Relaxed crystal structures

CuReN2 (P63/mmc), no spin, relaxed in r2SCAN:
{"group": "P6_3/mmc", "cell": {"a": 2.822, "c": 12.395}, "sites": [["Cu", "2a", 0, 0, 0], ["Re", "2d", "2/3", "1/3", 0.25], ["N", "4e", 0, 0, 0.1505]]}
